Relaxed structures: Fm-3m MgS(100) on P63/mmc BN(0001)

5 cells of MgS(100) on 12 of BN(0001), with [001] along [11-20]; the film is strained by +0.4% and −3.4% in the plane and +1.2% along its normal. The learned potential PET-MAD placed the film on the substrate, for up to three pairs of terminations. DFT then relaxed up to 6 Å on each side of the interface, with the rest of the substrate held and the rest of the film rigid, and the same atoms of each slab alone.

The interface (72 B, 35 Mg, 72 N and 35 S atoms), relaxed in r2SCAN+rVV10:
214
Lattice="5.0046 0 0 -2.5023 13.0023 0 0 0 50.4" pbc="T T F"
N 1.268 0.723 7.222
N 3.77 0.723 7.222
B 0.017 1.445 7.223
B 2.519 1.445 7.223
N 0.016 2.89 7.222
N 2.519 2.89 7.222
B 1.268 3.612 7.223
B 3.77 3.612 7.223
N 1.268 5.057 7.222
N 3.77 5.057 7.222
B 0.017 5.779 7.223
B 2.519 5.779 7.223
N 0.016 7.224 7.222
N 2.519 7.224 7.222
B -1.235 7.946 7.223
B 1.268 7.946 7.223
N -1.235 9.391 7.222
N 1.268 9.391 7.222
B 0.017 10.113 7.223
B 2.519 10.113 7.223
N 0.016 11.558 7.222
N 2.519 11.558 7.222
B -1.235 12.28 7.223
B 1.268 12.28 7.223
B 1.242 0.713 10.546
B 3.744 0.713 10.546
N -0.01 1.436 10.546
N 2.493 1.436 10.546
B -0.01 2.88 10.546
B 2.493 2.88 10.546
N 1.241 3.603 10.546
N 3.744 3.603 10.546
B 1.242 5.047 10.546
B 3.744 5.047 10.546
N -0.01 5.77 10.546
N 2.493 5.77 10.546
B -0.01 7.214 10.546
B 2.493 7.214 10.546
N -1.261 7.937 10.546
N 1.241 7.937 10.546
B -1.261 9.381 10.546
B 1.242 9.381 10.546
N -0.01 10.104 10.546
N 2.493 10.104 10.546
B -0.01 11.548 10.546
B 2.493 11.548 10.546
N -1.261 12.271 10.546
N 1.241 12.271 10.546
N 1.251 0.722 13.914
N 3.753 0.722 13.914
B 0 1.445 13.914
B 2.502 1.445 13.914
N 0 2.889 13.914
N 2.502 2.889 13.914
B 1.251 3.612 13.914
B 3.753 3.612 13.914
N 1.251 5.056 13.914
N 3.753 5.056 13.914
B 0 5.779 13.914
B 2.502 5.779 13.914
N 0 7.223 13.914
N 2.502 7.223 13.914
B -1.251 7.946 13.914
B 1.251 7.946 13.914
N -1.251 9.39 13.914
N 1.251 9.39 13.914
B 0 10.113 13.914
B 2.502 10.113 13.914
N 0 11.558 13.914
N 2.502 11.558 13.914
B -1.251 12.28 13.914
B 1.251 12.28 13.914
B 1.251 0.722 17.15
B 3.753 0.722 17.15
N 0 1.445 17.15
N 2.502 1.445 17.15
B 0 2.889 17.15
B 2.502 2.889 17.15
N 1.251 3.612 17.15
N 3.753 3.612 17.15
B 1.251 5.056 17.15
B 3.753 5.056 17.15
N 0 5.779 17.15
N 2.502 5.779 17.15
B 0 7.223 17.15
B 2.502 7.223 17.15
N -1.251 7.946 17.15
N 1.251 7.946 17.15
B -1.251 9.39 17.15
B 1.251 9.39 17.15
N 0 10.113 17.15
N 2.502 10.113 17.15
B 0 11.558 17.15
B 2.502 11.558 17.15
N -1.251 12.28 17.15
N 1.251 12.28 17.15
N 1.25 0.733 20.491
N 3.753 0.732 20.491
B 0 1.455 20.491
B 2.502 1.454 20.491
N 0 2.9 20.492
N 2.502 2.899 20.492
B 1.251 3.622 20.492
B 3.753 3.622 20.492
N 1.251 5.066 20.494
N 3.753 5.067 20.493
B 0 5.789 20.493
B 2.502 5.789 20.493
N 0 7.234 20.494
N 2.502 7.234 20.493
B -1.251 7.956 20.493
B 1.251 7.956 20.492
N -1.251 9.4 20.492
N 1.251 9.401 20.493
B 0 10.123 20.491
B 2.502 10.123 20.492
N 0 11.567 20.492
N 2.502 11.568 20.491
B -1.251 12.29 20.49
B 1.251 12.29 20.491
B 1.239 0.738 23.825
B 3.739 0.738 23.806
N -0.013 1.46 23.837
N 2.489 1.461 23.796
B -0.015 2.905 23.833
B 2.491 2.904 23.804
N 3.74 3.627 23.788
B 1.241 5.074 23.838
B 3.739 5.07 23.804
N 2.49 5.794 23.789
B -0.014 7.241 23.832
B 2.492 7.237 23.805
N -1.264 7.96 23.791
N 1.24 7.962 23.843
B -1.264 9.404 23.807
B 1.239 9.408 23.822
N -0.013 10.129 23.825
N 2.49 10.127 23.802
B -0.013 11.575 23.812
B 2.489 11.572 23.814
N -1.264 12.295 23.819
N 1.238 12.296 23.808
N 1.239 3.627 23.852
N -0.014 5.795 23.854
S 1.853 0.606 27.303
S 4.352 3.207 27.303
S 1.853 5.807 27.305
S -0.652 8.407 27.303
S 1.853 11.008 27.303
Mg 4.356 0.607 27.485
Mg 1.848 3.208 27.482
Mg -0.647 5.807 27.484
Mg 1.849 8.406 27.485
Mg -0.649 11.007 27.485
Mg 1.852 0.607 29.946
Mg 4.354 3.207 29.946
Mg 1.852 5.807 29.947
Mg -0.651 8.408 29.946
Mg 1.852 11.008 29.946
S 4.354 0.606 30.014
S 1.851 3.207 30.013
S -0.65 5.807 30.014
S 1.852 8.408 30.014
S -0.65 11.008 30.014
S 1.852 0.606 32.616
Mg 4.354 0.606 32.616
Mg 1.852 3.207 32.616
S 4.354 3.207 32.616
Mg -0.65 5.807 32.616
S 1.852 5.807 32.616
S -0.65 8.408 32.616
Mg 1.852 8.408 32.616
Mg -0.65 11.008 32.616
S 1.852 11.008 32.616
Mg 1.852 0.606 35.236
S 4.354 0.606 35.236
S 1.852 3.207 35.236
Mg 4.354 3.207 35.236
S -0.65 5.807 35.236
Mg 1.852 5.807 35.236
Mg -0.65 8.408 35.236
S 1.852 8.408 35.236
S -0.65 11.008 35.236
Mg 1.852 11.008 35.236
S 1.852 0.606 37.857
Mg 4.354 0.606 37.857
Mg 1.852 3.207 37.857
S 4.354 3.207 37.857
Mg -0.65 5.807 37.857
S 1.852 5.807 37.857
S -0.65 8.408 37.857
Mg 1.852 8.408 37.857
Mg -0.65 11.008 37.857
S 1.852 11.008 37.857
S 4.354 0.604 40.444
S 1.852 3.204 40.444
S -0.651 5.804 40.444
S 1.852 8.405 40.444
S -0.651 11.005 40.444
Mg 1.851 0.606 40.529
Mg 4.354 3.206 40.529
Mg 1.851 5.807 40.529
Mg -0.651 8.407 40.529
Mg 1.851 11.007 40.529
Mg 4.353 0.606 42.969
Mg 1.85 3.206 42.969
Mg -0.652 5.806 42.969
Mg 1.85 8.407 42.969
Mg -0.652 11.007 42.969
S 1.852 0.603 43.161
S 4.354 3.204 43.161
S 1.852 5.804 43.161
S -0.651 8.405 43.161
S 1.852 11.005 43.161

The strained slab of Fm-3m MgS(100) alone (35 Mg and 35 S atoms), relaxed in r2SCAN+rVV10:
70
Lattice="5.0046 0 0 -2.5023 13.0023 0 0 0 30.24" pbc="T T F"
S 1.851 0.604 7.181
S 4.353 3.205 7.181
S 1.851 5.805 7.181
S -0.651 8.405 7.181
S 1.851 11.006 7.181
Mg 4.353 0.605 7.378
Mg 1.851 3.205 7.378
Mg -0.652 5.806 7.378
Mg 1.851 8.406 7.378
Mg -0.652 11.007 7.378
Mg 1.851 0.606 9.83
Mg 4.354 3.207 9.83
Mg 1.851 5.807 9.83
Mg -0.651 8.408 9.83
Mg 1.851 11.008 9.83
S 4.354 0.606 9.898
S 1.851 3.206 9.898
S -0.651 5.807 9.898
S 1.851 8.407 9.898
S -0.651 11.008 9.898
S 1.852 0.61 12.499
Mg 4.355 0.61 12.499
Mg 1.852 3.21 12.499
S 4.355 3.21 12.499
Mg -0.65 5.811 12.499
S 1.852 5.811 12.499
S -0.65 8.411 12.499
Mg 1.852 8.411 12.499
Mg -0.65 11.012 12.499
S 1.852 11.012 12.499
Mg 1.852 0.61 15.12
S 4.355 0.61 15.12
S 1.852 3.21 15.12
Mg 4.355 3.21 15.12
S -0.65 5.811 15.12
Mg 1.852 5.811 15.12
Mg -0.65 8.411 15.12
S 1.852 8.411 15.12
S -0.65 11.012 15.12
Mg 1.852 11.012 15.12
S 1.852 0.61 17.74
Mg 4.355 0.61 17.74
Mg 1.852 3.21 17.74
S 4.355 3.21 17.74
Mg -0.65 5.811 17.74
S 1.852 5.811 17.74
S -0.65 8.411 17.74
Mg 1.852 8.411 17.74
Mg -0.65 11.012 17.74
S 1.852 11.012 17.74
S 4.354 0.607 20.327
S 1.852 3.207 20.327
S -0.65 5.808 20.327
S 1.852 8.408 20.327
S -0.65 11.009 20.327
Mg 1.852 0.609 20.413
Mg 4.354 3.209 20.413
Mg 1.852 5.81 20.413
Mg -0.651 8.41 20.413
Mg 1.852 11.011 20.413
Mg 4.353 0.609 22.852
Mg 1.851 3.209 22.852
Mg -0.651 5.81 22.852
Mg 1.851 8.41 22.852
Mg -0.651 11.011 22.852
S 1.852 0.607 23.045
S 4.354 3.207 23.045
S 1.852 5.808 23.045
S -0.65 8.408 23.045
S 1.852 11.008 23.045
